Relaxed point defects in Cu4CdSi2S7 (Cc)

Each is one defect in a periodic cell, named by the atoms that it adds and removes. Nearby atoms may have rearranged, and its site needn't be the most stable one. Unless it was free, the lattice is the bulk crystal's, which may come from another functional.

Cu in place of one S atom (Cd6Cu25S41Si12, charge -2, atomic moments summing to 0.6 μB), loosely relaxed in r2SCAN:
84
Lattice="-0.3697 0 9.6991 8.264 -9.6406 0.0188 8.264 9.6406 0.0188" pbc="T T T"
S 2.744 -2.143 0.21
S 11.046 1.05 0.212
S 11.109 -5.418 0.498
Cu 11.677 5.35 0.648
Cu 11.697 -1.09 0.685
S 6.425 5.071 0.732
S 14.636 1.936 0.836
S 6.335 -1.217 0.856
S 9.98 4.058 1.445
Cd 7.007 -5.33 1.454
S 9.908 -2.291 1.494
S 1.779 0.877 1.47
Cd 6.983 7.355 1.486
Cd 6.545 1.272 1.585
Cu 3.601 2.314 1.698
Si 2.235 -1.115 1.988
Si 10.472 2.066 1.972
Si 10.484 -4.215 2.177
S 4.958 -4.143 2.314
S 13.265 -0.93 2.35
Si 6.065 3.597 2.373
Si 5.657 -2.159 2.634
Si 13.957 1.049 2.651
S 8.933 1.043 2.973
S 8.853 -5.31 3.1
S 8.953 7.493 3.057
Cu 9.398 -7.555 3.316
Cu 9.428 5.216 3.323
Cu 9.272 -1.173 3.37
S 3.929 -1.078 3.497
S 12.223 2.131 3.485
Cu 4.19 3.64 3.575
S 11.841 -3.904 3.768
Cu 4.477 1.235 3.79
S 7.352 -8.527 3.977
S 7.274 -2.132 4.022
S 7.481 4.29 3.958
Cu 12.709 4.265 4.242
Cu 12.625 -1.807 4.365
Cu 8.226 2.306 4.777
Cu 8.075 8.74 4.843
Cu 8.043 -4.118 4.932
S 2.573 2.12 5.077
S 10.899 5.348 5.071
S 10.697 -0.979 5.17
Cu 3.254 -2.126 5.514
Cu 11.582 1.112 5.501
S 6.138 1.324 5.479
Cu 11.304 -5.315 5.658
S 6.16 -5.23 5.702
S 14.417 -1.951 5.715
Cd 6.807 5.238 6.144
Cd 6.836 -0.988 6.247
Cd 6.935 -7.586 6.297
S 1.499 -0.913 6.373
S 9.828 2.303 6.388
S 9.654 -4.076 6.559
Si 10.332 4.306 6.815
Si 10.264 -2.081 6.916
Si 2.094 1.071 6.853
S 4.841 -2.3 7.16
S 13.107 0.916 7.187
S 4.761 4.141 7.15
Si 5.483 2.141 7.36
Si 5.495 -4.296 7.5
Si 13.755 -1.084 7.538
S 8.742 5.314 7.81
S 8.691 -1.06 7.948
S 8.801 -7.538 7.958
S 3.809 1.008 8.23
Cu 9.095 7.556 8.245
Cu 9.109 1.212 8.254
S 12.005 -2.167 8.386
S 12.021 4.273 8.361
Cu 9.233 -5.312 8.475
S 7.035 2.002 8.78
S 7.11 -4.343 8.887
S 7.096 8.493 8.918
Cu 4.237 -1.139 9.088
Cu 12.509 2.074 9.102
Cu 4.213 5.305 9.132
Cu 7.923 4.03 9.539
Cu 7.925 -8.784 9.712
Cu 7.841 -2.31 9.703

Cu in place of one S atom (Cd6Cu25S41Si12, charge -4, atomic moments summing to 0.5 μB), loosely relaxed in r2SCAN:
84
Lattice="-0.3697 0 9.6991 8.264 -9.6406 0.0188 8.264 9.6406 0.0188" pbc="T T T"
Cu 8.283 -8.761 0.062
S 2.745 -2.144 0.156
S 11.015 1.074 0.173
S 11.044 -5.359 0.335
Cu 11.699 -1.044 0.712
S 6.295 5.114 0.67
Cu 11.664 5.36 0.668
S 6.312 -1.241 0.841
S 14.61 1.951 0.872
Cu 3.527 2.189 0.929
Cd 6.997 1.206 1.329
Cd 7.048 -5.31 1.492
S 9.929 4.101 1.505
Cd 7.053 7.386 1.547
S 9.937 -2.296 1.552
S 1.743 0.915 1.566
Si 10.501 2.099 1.934
Si 2.34 -1.086 1.954
Si 10.473 -4.285 2.051
S 4.959 -4.168 2.309
S 13.254 -0.95 2.379
Si 5.688 -2.182 2.646
Si 5.69 4.46 2.602
Si 13.941 1.037 2.672
S 5.185 2.388 2.703
S 8.95 1.119 2.996
S 8.94 -5.36 3.114
S 9.055 7.586 3.053
Cu 9.231 -1.149 3.413
Cu 9.38 5.238 3.399
Cu 9.357 -7.637 3.469
S 12.135 -4.222 3.502
S 3.983 -1.061 3.484
S 12.214 2.147 3.482
S 7.123 5.304 3.83
S 7.306 -8.564 4.022
S 7.291 -2.242 3.996
Cu 4.417 -5.33 4.252
Cu 12.696 -2.025 4.388
Cu 8.028 -4.179 4.935
Cu 6.033 1.924 4.884
Cu 8.011 8.69 4.924
S 10.792 -1.073 5.105
Cu 8.385 1.872 5.082
S 10.878 5.391 5.137
S 2.525 2.121 5.182
Cu 11.67 1.021 5.45
Cu 11.505 -5.314 5.542
Cu 4.249 0.463 5.479
Cu 3.327 -2.001 5.596
S 6.13 -5.212 5.736
S 14.435 -2.075 5.826
Cd 6.923 -0.283 5.817
Cd 7.13 3.992 6.009
Cd 6.93 -7.536 6.311
S 9.755 -4.101 6.421
S 1.455 -0.937 6.431
S 10.06 2.265 6.496
Si 10.245 -2.086 6.893
Si 10.368 4.317 6.898
Si 2.109 1.031 6.975
S 5.014 -2.19 7.109
Si 5.304 2.19 7.078
S 13.146 0.929 7.202
S 4.739 4.315 7.205
Si 5.525 -4.184 7.533
Si 13.783 -1.084 7.526
S 8.676 5.242 7.791
S 8.627 -1.152 7.857
S 8.748 -7.551 7.984
Cu 9.005 1.104 8.17
Cu 9.173 -5.292 8.297
Cu 9.023 7.481 8.251
S 11.962 -2.05 8.387
S 12.05 4.321 8.403
S 3.661 1.123 8.532
S 6.982 2.018 8.697
S 7.163 -4.356 8.92
Cu 4.234 -1.105 9.007
S 7.088 8.511 8.969
Cu 12.378 -4.212 9.058
Cu 12.507 2.094 9.098
Cu 7.883 3.944 9.595
Cu 7.876 -2.295 9.715

Cu in place of one Cd atom (Cd5Cu25S42Si12, charge -1), loosely relaxed in r2SCAN:
84
Lattice="-0.3697 0 9.6991 8.264 -9.6406 0.0188 8.264 9.6406 0.0188" pbc="T T T"
Cu 8.274 -8.762 0.021
Cu 8.253 -2.258 0.057
S 2.777 -2.127 0.239
S 11.02 1.075 0.239
S 11.017 -5.342 0.26
Cu 11.718 -1.069 0.669
Cu 3.486 2.169 0.695
Cu 11.683 5.34 0.684
S 6.359 5.161 0.836
S 6.398 -1.095 0.898
S 14.62 1.955 0.868
Cu 7.006 1.097 1.444
Cd 7.045 -5.311 1.46
S 1.732 0.901 1.519
S 9.961 4.107 1.536
Cd 7.04 7.511 1.463
S 9.988 -2.311 1.564
Si 10.518 -4.306 2.03
Si 2.263 -1.089 2.007
Si 10.418 2.088 1.997
S 5.003 -4.109 2.319
S 5.137 2.198 2.262
S 13.257 -0.937 2.356
Si 5.695 -2.102 2.624
Si 5.691 4.199 2.626
Si 13.911 1.061 2.673
S 8.781 1.104 2.925
S 8.953 -5.339 3.081
S 8.955 7.531 3.075
Cu 9.334 -7.614 3.406
Cu 9.26 -1.103 3.385
Cu 9.31 5.255 3.395
S 12.222 -4.318 3.521
S 3.946 -1.061 3.524
S 12.168 2.132 3.509
S 7.293 -8.521 4.016
S 7.297 -2.108 4.038
S 7.3 4.344 4.023
Cu 4.416 -5.337 4.223
Cu 4.45 1.161 4.211
Cu 12.654 -2.101 4.281
Cu 8.108 2.311 4.788
Cu 8.079 -4.098 4.875
Cu 8.08 8.759 4.865
S 10.81 -1.073 5.087
S 2.587 2.132 5.086
S 10.844 5.341 5.101
Cu 11.51 -5.35 5.543
Cu 3.256 -2.143 5.528
Cu 11.531 1.063 5.512
S 6.156 -5.167 5.691
S 14.425 -1.959 5.705
S 6.173 1.287 5.713
Cd 6.859 -7.532 6.304
Cd 6.848 -1.081 6.305
Cd 6.848 5.306 6.306
S 9.786 -4.109 6.406
S 1.52 -0.894 6.38
S 9.78 2.304 6.366
Si 10.309 -2.108 6.86
Si 2.078 1.095 6.855
Si 10.32 4.291 6.855
S 4.801 -2.278 7.208
S 13.074 0.926 7.2
S 4.814 4.124 7.205
Si 5.483 -4.268 7.509
Si 13.752 -1.064 7.518
Si 5.535 2.141 7.568
S 8.762 -7.53 7.922
S 8.766 -1.078 7.925
S 8.762 5.305 7.924
Cu 9.107 -5.259 8.263
Cu 9.091 1.228 8.263
Cu 9.144 7.583 8.256
S 12.022 -2.146 8.369
S 3.754 1.076 8.36
S 12.02 4.275 8.377
S 7.115 -4.287 8.884
S 7.118 8.517 8.873
S 7.065 1.99 9.031
Cu 12.496 2.082 9.133
Cu 4.232 5.328 9.105
Cu 4.277 -1.086 9.159
Cu 7.874 4.032 9.706

Cu in place of one Si atom (Cd6Cu25S42Si11, charge -3), relaxed in r2SCAN:
84
Lattice="-0.3697 0 9.6991 8.264 -9.6406 0.0188 8.264 9.6406 0.0188" pbc="T T T"
Cu 8.252 -2.284 0.018
Cu 8.312 4.018 0.029
S 2.724 -2.177 0.249
S 11.097 1.099 0.237
S 11.014 -5.34 0.253
Cu 3.443 2.125 0.601
Cu 11.703 -1.062 0.691
Cu 11.699 5.325 0.685
S 6.361 5.14 0.823
S 6.317 -1.242 0.853
S 14.654 1.958 0.873
Cd 7.088 1.183 1.407
Cd 7.039 7.473 1.439
Cd 7.071 -5.305 1.465
S 9.964 -2.315 1.547
S 1.706 0.885 1.546
S 10 4.105 1.583
Si 10.515 -4.312 2.012
Si 2.239 -1.109 2
Si 10.528 2.102 2.001
S 4.997 -4.159 2.328
S 13.274 -0.93 2.349
S 4.966 2.3 2.302
Si 5.674 -2.157 2.646
Si 5.675 4.262 2.644
Si 13.947 1.059 2.674
S 8.961 -5.347 3.089
S 8.998 1.091 3.072
S 8.929 7.52 3.077
Cu 9.285 -1.182 3.406
Cu 9.292 5.255 3.417
Cu 9.365 -7.638 3.466
S 12.196 -4.269 3.511
S 3.928 -1.083 3.498
S 12.233 2.14 3.537
S 7.307 -8.526 4.02
S 7.284 -2.129 4.024
S 7.292 4.338 4.03
Cu 4.417 -5.329 4.25
Cu 4.456 1.078 4.226
Cu 12.671 -2.083 4.281
Cu 8.097 2.289 4.847
Cu 8.057 -4.096 4.872
Cu 8.071 8.751 4.869
S 10.82 -1.082 5.109
S 2.599 2.122 5.128
S 10.845 5.353 5.104
Cu 11.534 -5.297 5.519
Cu 3.253 -2.127 5.531
Cu 11.531 1.064 5.528
S 6.227 1.261 5.546
S 6.158 -5.177 5.698
S 14.436 -1.964 5.709
Cd 6.887 -7.538 6.299
Cd 6.841 -0.933 6.296
S 9.755 -4.101 6.387
S 1.498 -0.901 6.364
S 9.81 2.309 6.396
Cd 6.745 5.194 6.386
Si 10.299 -2.119 6.883
Si 2.125 1.07 6.93
Si 10.314 4.299 6.859
S 4.826 -2.271 7.187
S 13.094 0.932 7.186
S 4.706 4.256 7.191
Si 5.483 -4.251 7.501
Si 13.741 -1.074 7.503
Cu 5.476 2.158 7.481
S 8.74 -7.528 7.926
S 8.767 -1.079 7.933
S 8.769 5.314 7.911
Cu 9.133 7.574 8.231
Cu 9.116 -5.257 8.25
Cu 9.124 1.202 8.294
S 12.001 -2.103 8.394
S 3.68 1.01 8.371
S 12.033 4.285 8.38
S 7.112 -4.311 8.877
S 7.19 2.083 8.922
S 7.106 8.516 8.868
Cu 4.181 -1.099 9.109
Cu 12.564 2.114 9.107
Cu 4.23 5.339 9.083
Cu 7.918 -8.77 9.715

Cu in place of one Si atom (Cd6Cu25S42Si11, charge -2, atomic moments summing to 0.9 μB), relaxed in r2SCAN:
84
Lattice="-0.3697 0 9.6991 8.264 -9.6406 0.0188 8.264 9.6406 0.0188" pbc="T T T"
Cu 8.304 4.024 0.018
S 11.021 -5.344 0.247
S 11.102 1.096 0.245
S 2.724 -2.18 0.256
Cu 3.438 2.133 0.639
Cu 11.712 -1.061 0.684
Cu 11.701 5.321 0.688
S 6.348 5.126 0.799
S 6.321 -1.255 0.854
S 14.653 1.955 0.871
Cd 7.078 1.138 1.427
Cd 7.045 7.469 1.434
Cd 7.061 -5.309 1.458
S 9.971 -2.312 1.539
S 1.698 0.887 1.55
S 9.997 4.093 1.569
Si 10.516 -4.308 2.005
Si 2.236 -1.104 2.003
Si 10.535 2.097 2.01
S 4.996 -4.15 2.334
S 13.28 -0.938 2.346
S 4.974 2.279 2.322
Si 5.671 4.252 2.632
Si 5.67 -2.151 2.657
Si 13.949 1.053 2.67
S 8.959 -5.335 3.077
S 8.994 1.082 3.073
S 8.932 7.518 3.078
Cu 9.288 -1.196 3.404
Cu 9.308 5.254 3.403
Cu 9.348 -7.624 3.455
S 12.202 -4.272 3.502
S 3.93 -1.068 3.509
S 12.233 2.139 3.536
S 7.304 -8.528 4.023
S 7.279 -2.107 4.046
S 7.297 4.347 4.003
Cu 4.418 -5.327 4.249
Cu 12.675 -2.082 4.281
Cu 4.439 1.094 4.279
Cu 8.106 2.298 4.83
Cu 8.069 -4.09 4.863
Cu 8.075 8.751 4.868
S 10.823 -1.084 5.104
S 2.572 2.121 5.129
S 10.846 5.355 5.101
Cu 11.508 -5.319 5.519
Cu 3.251 -2.128 5.529
Cu 11.53 1.062 5.523
S 6.214 1.336 5.594
S 6.164 -5.168 5.691
S 14.439 -1.962 5.705
Cd 6.87 -7.533 6.298
Cd 6.822 -0.915 6.299
Cd 6.774 5.226 6.347
S 9.758 -4.106 6.389
S 1.502 -0.896 6.367
S 9.812 2.317 6.389
Si 10.297 -2.119 6.872
Si 2.104 1.074 6.938
Si 10.321 4.307 6.859
S 4.722 4.226 7.142
S 4.825 -2.268 7.18
S 13.083 0.923 7.188
Si 5.49 -4.249 7.497
Si 13.75 -1.074 7.504
Cu 5.478 2.164 7.562
S 8.73 -7.522 7.926
S 8.76 -1.078 7.924
S 8.765 5.319 7.91
Cu 9.138 7.58 8.235
Cu 9.114 -5.258 8.253
Cu 9.154 1.196 8.288
S 12.004 -2.118 8.385
S 3.653 0.995 8.408
S 12.034 4.29 8.374
S 7.115 -4.308 8.875
S 7.216 2.056 8.942
S 7.11 8.516 8.868
Cu 4.23 5.335 9.039
Cu 4.188 -1.13 9.114
Cu 12.564 2.118 9.104
Cu 7.916 -8.767 9.714
Cu 7.888 -2.288 9.713

Cd in place of one S atom (Cd7Cu24S41Si12, charge +2), loosely relaxed in r2SCAN:
84
Lattice="-0.3697 0 9.6991 8.264 -9.6406 0.0188 8.264 9.6406 0.0188" pbc="T T T"
Cu 8.252 -2.318 0.023
Cu 8.258 4.084 0.039
Cu 8.247 -8.721 0.111
S 2.731 -2.152 0.238
S 11.003 -5.352 0.265
S 11.003 1.078 0.28
Cu 3.474 2.146 0.593
Cu 11.702 -1.061 0.705
Cu 11.673 5.343 0.697
S 6.352 5.172 0.835
S 6.322 -1.281 0.864
S 14.578 1.94 0.897
Cd 7.042 1.074 1.448
Cd 6.993 -5.326 1.476
S 9.948 -2.305 1.548
S 1.787 0.866 1.493
Cd 7.019 7.545 1.469
S 9.949 4.113 1.571
Si 10.496 -4.279 1.996
Si 2.226 -1.156 2.018
Si 10.482 2.12 2.04
S 4.943 2.318 2.308
S 4.959 -4.165 2.36
S 13.227 -0.943 2.391
Si 5.667 -2.194 2.674
Si 13.872 1.049 2.708
Si 5.707 4.297 2.651
Cu 8.927 -7.527 2.915
S 8.957 -5.311 3.149
S 8.92 1.084 3.09
S 8.915 7.528 3.102
Cu 9.302 -1.18 3.414
Cu 9.281 5.256 3.421
S 12.232 -4.213 3.461
S 3.911 -1.135 3.549
S 12.171 2.148 3.568
S 7.293 -2.095 4.044
Cu 4.755 0.914 4.015
S 7.262 -8.545 4.061
S 7.285 4.319 4.052
Cu 12.656 -2.076 4.339
Cu 12.665 4.309 4.306
Cd 2.605 2.428 4.727
Cu 8.039 -4.062 4.928
Cu 8.109 2.318 4.873
Cu 8.057 8.743 4.917
S 10.802 -1.064 5.133
S 10.808 5.326 5.116
Cu 11.666 -4.74 5.534
Cu 3.196 -2.181 5.563
Cu 11.51 1.073 5.559
S 6.156 -5.172 5.716
S 6.157 1.269 5.705
S 14.414 -1.956 5.755
Cd 6.83 -1.131 6.343
Cd 6.841 5.318 6.334
Cd 6.828 -7.531 6.365
S 9.746 -4.072 6.449
S 1.502 -0.907 6.4
S 9.774 2.308 6.415
Si 10.302 -2.062 6.922
Si 2.05 1.071 6.905
Si 10.304 4.299 6.886
S 4.773 -2.299 7.202
S 13.046 0.936 7.236
S 4.737 4.136 7.18
Si 5.464 -4.284 7.531
Si 5.45 2.151 7.515
Si 13.734 -1.045 7.562
S 8.733 5.306 7.944
S 8.76 -7.524 7.967
S 8.732 -1.06 7.966
Cu 9.099 -5.268 8.272
Cu 9.109 1.209 8.283
Cu 9.092 7.555 8.26
S 12.007 -2.144 8.415
S 3.754 1.034 8.381
S 11.996 4.286 8.4
S 7.104 -4.334 8.903
S 7.078 2.112 8.878
S 7.115 8.55 8.899
Cu 4.217 -1.142 9.125
Cu 12.464 2.106 9.146
Cu 4.219 5.324 9.118

Cd in place of one S atom (Cd7Cu24S41Si12, charge -2), relaxed in r2SCAN:
84
Lattice="-0.3697 0 9.6991 8.264 -9.6406 0.0188 8.264 9.6406 0.0188" pbc="T T T"
Cu 8.25 -8.721 0.022
Cu 8.255 3.924 0.077
S 2.728 -2.159 0.234
S 11.049 -5.218 0.299
S 11.03 1.082 0.262
Cu 3.036 2.174 0.331
S 6.574 5.458 0.537
Cu 11.706 -1.057 0.698
Cu 11.7 5.337 0.676
S 6.332 -1.233 0.877
S 14.612 1.967 0.871
Cd 7.056 -5.312 1.443
S 9.916 -2.256 1.522
S 1.668 0.845 1.548
S 10.021 4.086 1.549
Cd 7.075 7.669 1.492
Si 2.241 -1.155 2.026
Si 10.497 2.086 2.045
Si 6.498 3.803 1.971
Si 10.523 -4.181 2.154
S 4.993 -4.188 2.326
Cd 6.431 1.117 2.26
S 13.253 -0.88 2.373
Si 5.664 -2.195 2.625
Cd 4.213 2.924 2.567
Si 13.942 1.093 2.703
S 8.917 -5.317 3.069
S 9.016 1.068 3.103
S 8.957 7.485 3.109
Cu 9.386 -7.557 3.414
Cu 9.284 -1.179 3.408
Cu 9.367 5.2 3.437
S 12.036 -4.094 3.617
S 3.886 -1.226 3.55
S 12.247 2.172 3.566
S 7.345 -8.524 4.024
S 7.272 -2.124 4.035
S 7.359 4.353 3.955
Cu 4.507 0.931 4.153
Cu 4.453 -5.325 4.265
Cu 12.612 -1.962 4.308
Cu 8.188 2.409 4.812
Cu 8.09 -4.096 4.878
Cu 8.067 8.736 4.879
S 2.647 2.055 5.084
S 10.874 5.313 5.132
S 10.757 -1.012 5.152
Cu 11.478 -5.358 5.492
Cu 11.498 1.117 5.537
Cu 3.208 -2.176 5.592
S 6.185 -5.166 5.71
S 14.397 -1.945 5.704
S 6.18 1.311 5.684
Cd 6.832 5.268 6.217
Cd 6.854 -7.541 6.299
Cd 6.859 -1.039 6.291
S 9.768 -4.082 6.423
S 1.484 -0.923 6.408
S 9.77 2.301 6.465
Si 10.292 -2.084 6.897
Si 2.058 1.063 6.857
Si 10.312 4.29 6.882
S 4.817 -2.278 7.194
S 13.056 0.958 7.191
S 4.778 4.12 7.173
Si 5.49 -4.269 7.515
Si 13.739 -1.035 7.506
Si 5.523 2.155 7.532
S 8.771 -7.496 7.913
S 8.735 5.263 7.917
S 8.731 -1.062 7.952
Cu 9.165 -5.199 8.297
S 3.731 1.031 8.339
Cu 9.076 7.519 8.262
S 12.008 -2.103 8.385
Cu 9.031 1.264 8.363
S 12.032 4.281 8.385
S 7.119 8.598 8.828
S 7.125 -4.318 8.874
S 6.951 1.938 9.04
Cu 4.228 -1.142 9.142
Cu 12.49 2.087 9.133
Cu 4.275 5.39 9.077
Cu 7.853 -2.285 9.714

Cd in place of one S atom (Cd7Cu24S41Si12, charge -4), loosely relaxed in r2SCAN:
84
Lattice="-0.3697 0 9.6991 8.264 -9.6406 0.0188 8.264 9.6406 0.0188" pbc="T T T"
Cu 8.312 -2.164 0.056
S 11.082 1.06 0.147
S 10.948 -5.249 0.249
S 2.738 -2.165 0.257
Cu 3.326 2.229 0.539
Cu 11.707 -1.064 0.699
S 6.342 5.21 0.791
S 6.327 -1.246 0.903
S 14.794 1.724 0.942
Cu 11.723 5.426 0.877
Cd 6.896 -5.332 1.221
Cd 7.011 7.566 1.404
Cd 7.046 1.14 1.472
S 9.997 4.089 1.481
S 9.951 -2.259 1.639
S 1.739 0.874 1.556
Si 10.616 2.109 1.904
Si 10.396 -4.287 2.039
Si 2.235 -1.139 2.013
S 4.919 2.388 2.148
S 13.236 -0.971 2.407
S 5.052 -4.099 2.517
Si 5.595 4.344 2.575
Si 13.992 0.993 2.727
Si 5.756 -2.142 2.772
S 8.818 -5.348 3.011
S 9.063 1.116 2.961
S 8.889 7.518 3.043
Cu 9.193 5.155 3.298
Cu 9.364 -7.591 3.429
S 12.124 -4.29 3.514
Cu 9.216 -1.151 3.519
S 3.898 -1.074 3.517
S 12.283 2.157 3.491
Cu 4.071 1.149 3.858
S 7.157 4.471 4.004
S 7.341 -8.553 4.095
S 7.257 -2.067 4.222
Cu 12.643 -2.142 4.312
Cu 12.649 4.329 4.395
Cu 8.399 2.655 4.542
Cu 7.988 -4.13 4.866
Cd 6.435 1.052 4.935
S 10.706 5.35 4.901
Cu 8.07 8.709 4.886
S 10.846 -1.058 5.116
S 2.581 2.185 5.147
Cu 3.201 -2.225 5.434
Cu 11.464 1.122 5.511
Cu 11.553 -5.288 5.588
S 14.43 -2.028 5.701
S 6.103 -5.205 5.834
Cd 6.848 -7.52 6.333
S 9.777 -4.076 6.324
S 9.738 2.365 6.286
S 1.531 -0.888 6.355
Cd 6.794 5.186 6.454
Si 10.644 4.329 6.832
Si 10.292 -2.093 6.877
Si 2.088 1.077 6.907
Cd 6.312 -0.728 7.043
S 13.081 0.885 7.14
S 4.506 -2.594 7.29
Si 5.611 2.037 7.305
S 4.709 4.184 7.312
Si 13.768 -1.095 7.488
Si 5.427 -4.423 7.749
S 8.831 5.309 7.822
S 8.75 -7.529 7.931
S 8.814 -1.058 7.921
Cu 9.093 1.227 8.145
Cu 9.138 -5.254 8.163
Cu 9.193 7.511 8.196
S 12.037 -2.096 8.389
S 3.671 1.058 8.406
S 7.302 -4.136 8.823
S 7.166 8.462 8.807
S 7.148 2.159 8.923
Cu 12.435 -4.23 9.149
Cu 4.236 -1.118 9.102
Cu 12.698 1.823 9.159
S 12.647 4.092 9.217
Cu 7.969 4.149 9.599
Cu 8.031 -8.885 9.677

Cd in place of one S atom (Cd7Cu24S41Si12, charge +1, atomic moments summing to 0.6 μB), loosely relaxed in r2SCAN:
84
Lattice="-0.3697 0 9.6991 8.264 -9.6406 0.0188 8.264 9.6406 0.0188" pbc="T T T"
Cu 8.257 4.086 0.041
Cu 8.229 -8.726 0.109
S 11.003 -5.342 0.26
S 2.726 -2.151 0.253
S 10.997 1.084 0.278
Cu 3.462 2.159 0.616
Cu 11.703 -1.054 0.704
Cu 11.669 5.347 0.698
S 6.364 5.188 0.825
S 6.329 -1.292 0.87
S 14.571 1.95 0.899
Cd 6.975 -5.304 1.441
Cd 7.079 1.066 1.416
S 9.953 -2.292 1.545
S 1.766 0.871 1.483
Cd 7.015 7.554 1.488
S 9.95 4.111 1.574
Si 10.492 -4.275 1.993
Si 2.215 -1.133 2.023
Si 10.483 2.119 2.046
S 5.018 2.311 2.247
S 4.95 -4.155 2.367
S 13.224 -0.924 2.397
Si 5.708 4.288 2.631
Si 5.662 -2.183 2.684
Si 13.886 1.064 2.714
Cu 8.967 -7.49 2.947
S 8.906 -5.263 3.082
S 8.926 1.078 3.094
S 8.914 7.533 3.118
S 12.245 -4.195 3.431
Cu 9.293 -1.191 3.42
Cu 9.279 5.258 3.424
S 3.912 -1.117 3.548
S 12.171 2.149 3.572
Cu 4.727 0.949 3.991
S 7.282 4.323 4.049
S 7.282 -8.532 4.056
S 7.287 -2.103 4.06
Cu 12.665 -2.07 4.347
Cu 12.667 4.309 4.307
Cd 2.627 2.373 4.75
Cu 8.064 -4.08 4.927
Cu 8.096 2.314 4.872
Cu 8.071 8.754 4.941
S 10.803 -1.069 5.131
S 10.809 5.323 5.118
Cu 11.677 -4.825 5.491
Cu 3.194 -2.179 5.562
Cu 11.514 1.069 5.557
S 6.16 -5.177 5.712
S 6.132 1.272 5.694
S 14.417 -1.96 5.762
Cd 6.813 -1.113 6.34
Cd 6.817 5.3 6.341
Cd 6.854 -7.536 6.368
S 9.776 -4.098 6.437
S 1.501 -0.924 6.441
S 9.775 2.308 6.407
Si 10.299 -2.085 6.91
Si 2.049 1.079 6.94
Si 10.297 4.299 6.887
S 4.768 -2.299 7.205
S 13.051 0.935 7.233
S 4.724 4.117 7.187
Si 5.465 -4.281 7.52
Si 5.428 2.127 7.526
Si 13.732 -1.05 7.566
S 8.733 -1.065 7.947
S 8.727 5.301 7.944
S 8.722 -7.535 8.016
Cu 9.097 -5.281 8.263
Cu 9.109 1.204 8.274
Cu 9.084 7.55 8.281
S 11.997 -2.142 8.413
S 3.772 1.015 8.438
S 11.995 4.288 8.398
S 7.11 -4.317 8.883
S 7.087 2.118 8.858
S 7.101 8.542 8.91
Cu 4.219 -1.151 9.137
Cu 12.464 2.105 9.144
Cu 4.22 5.326 9.115
Cu 7.894 -2.307 9.716

Cd in place of one S atom (Cd7Cu24S41Si12, charge -1, atomic moments summing to 0.5 μB), relaxed in r2SCAN:
84
Lattice="-0.3697 0 9.6991 8.264 -9.6406 0.0188 8.264 9.6406 0.0188" pbc="T T T"
Cu 8.249 -8.727 0.02
Cu 8.227 -2.271 0.024
Cu 8.312 3.994 0.037
S 2.73 -2.151 0.233
S 11.069 -5.285 0.338
S 11.016 1.076 0.263
Cu 3.097 2.115 0.398
S 6.525 5.453 0.562
Cu 11.702 -1.065 0.689
Cu 11.713 5.349 0.667
S 6.335 -1.198 0.896
S 14.6 1.943 0.874
Cd 7.023 -5.337 1.447
S 9.923 -2.276 1.531
Cd 7.086 7.682 1.481
S 1.659 0.847 1.558
S 10.046 4.097 1.559
Si 2.245 -1.144 2.021
Si 10.46 2.076 2.036
Si 6.766 3.845 1.993
Cd 6.374 1.166 2.083
Si 10.483 -4.215 2.152
S 4.981 -4.176 2.34
S 13.24 -0.915 2.364
Si 5.665 -2.191 2.645
Cd 4.336 3.021 2.587
Si 13.909 1.066 2.696
S 8.888 -5.336 3.081
S 8.916 1.065 3.063
S 8.961 7.508 3.108
Cu 9.334 -7.59 3.421
Cu 9.274 -1.171 3.403
Cu 9.419 5.254 3.433
S 3.906 -1.176 3.546
S 12.051 -4.191 3.582
S 12.193 2.128 3.561
S 7.3 -8.538 4.028
S 7.273 -2.114 4.043
S 7.419 4.406 4.01
Cu 4.462 0.981 4.159
Cu 4.446 -5.376 4.256
Cu 12.606 -2.019 4.289
Cu 8.182 2.404 4.799
Cu 8.083 -4.09 4.896
Cu 8.057 8.737 4.882
S 10.763 -1.048 5.132
S 2.612 2.08 5.079
S 10.908 5.33 5.139
Cu 11.462 -5.344 5.52
Cu 3.239 -2.154 5.587
Cu 11.498 1.079 5.552
S 6.18 -5.171 5.706
S 14.383 -1.948 5.697
S 6.175 1.316 5.655
Cd 6.841 -7.544 6.306
Cd 6.852 -1.038 6.3
Cd 6.836 5.312 6.284
S 1.492 -0.922 6.392
S 9.751 -4.104 6.457
S 9.774 2.299 6.45
Si 2.048 1.064 6.849
Si 10.284 -2.099 6.892
Si 10.332 4.287 6.871
S 4.825 -2.278 7.208
S 13.051 0.95 7.209
S 4.781 4.127 7.162
Si 5.493 -4.275 7.514
Si 13.728 -1.043 7.507
Si 5.504 2.157 7.507
S 8.766 -7.503 7.912
S 8.735 -1.057 7.947
S 8.767 5.284 7.915
Cu 9.144 -5.239 8.347
S 3.735 1.028 8.328
Cu 9.035 1.262 8.348
Cu 9.087 7.547 8.255
S 11.999 -2.12 8.384
S 12.033 4.282 8.387
S 7.116 8.589 8.822
S 7.111 -4.298 8.899
S 6.958 1.982 9.006
Cu 12.509 -4.273 9.078
Cu 4.232 -1.142 9.148
Cu 12.481 2.094 9.14
